Relaxed structures: bilayer VSe2Br2

The layers stand free in vacuum.

One layer alone (4 Br, 4 Se and 2 V atoms), relaxed in r2SCAN+rVV10:
10
Lattice="6.5757 0.0037 0 -3.2946 5.9467 0 0 0 25.92" pbc="T T F"
Se 4.441 2.522 14.197
Br 2.37 5.057 14.687
Br -0.919 5.926 14.688
Se -0.309 2.516 15.507
V 4.443 0.832 16.207
V -2.136 4.203 16.209
Se 2.615 2.519 16.908
Br -0.07 5.057 17.727
Br 3.218 5.929 17.728
Se 4.44 2.518 18.219
